MgSbSeSI (C2/m)

This crystal was derived from MgSbSe2I (C2/m; itself a constructed crystal) by replacing 50% of the Se by S in an ordered pattern.

We optimised the atoms and lattice with plane-wave r2SCAN in our DFT code, keeping the symmetry. We then ran the hybrid HSE06 (VASP) on the result. For comparison we relaxed it with PBEsol (our DFT code) and r2SCAN+SOC (our DFT code).

Computing times, on virtual CPUs of a shared AMD EPYC server
Method | k-points | One run
r2SCAN (our DFT code) | 7×7×3 | 1.8 min on 1 CPU
PBEsol (our DFT code) | 7×7×3 | 62 s on 1 CPU
r2SCAN+SOC (our DFT code) | 7×7×3 | 1.7 min on 2 CPUs
HSE06 (VASP) | 4×4×2 | not given
DD-r2SCANH (our DFT code) | 4×4×2 | 67 s on 2 CPUs
One run is the wall time to compute the 10-atom cell from scratch, at fixed geometry with those k-points, plus any analysis of its bands, orbitals and charges, which differs between methods. One run of DD-r2SCANH (our DFT code) leaves out the run for its permittivity.

The formation energy's elemental references include the I2 molecule and the S8 molecule.

Property | r2SCAN | HSE06 | PBEsol | r2SCAN+SOC
Band gap (eV) | 1.51 | 1.91 | 1.29 | 1.33
Formation energy (eV/atom) | −0.890 | n/a | −0.808 | −0.880
Volume per atom (Å³) | 26.86 | n/a | 25.43 | 26.89
Mean static permittivity | 27.0 | n/a | 31.1 | n/a
Bulk modulus (GPa) | n/a | n/a | 39 | n/a
Harmonic-mean electron mass (m_e) | 0.380 | n/a | 0.303 | n/a

In r2SCAN the gap is indirect; the valence edge is mainly I p and S p; the conduction edge is mainly Sb p. AK13 in the program VASP disagrees on the harmonic-mean electron mass, giving 0.560 m_e. Local-orbital vdW-DF in the program SIESTA disagrees on the volume per atom, giving 29.21 Å³.

At 0 K, r2SCAN finds no imaginary vibration at the zone centre.

The crystal is monoclinic (C2/m). Its primitive cell in extended XYZ format, in Å:
10
Lattice="6.7867 -2.0071 -0.1168 6.7867 2.0071 -0.1168 -0.4628 0 9.8662" pbc="T T T"
Mg 0 0 0
Mg -0.231 0 4.933
S 0.62 0 7.503
S 12.491 0 2.129
Se 4.459 0 9.193
Se 8.652 0 0.44
Sb 4.073 0 1.78
Sb 9.038 0 7.853
I 4.697 0 5.533
I 8.414 0 4.1

Sb has 2 S at 2.63 and 1 Se at 2.60 Å.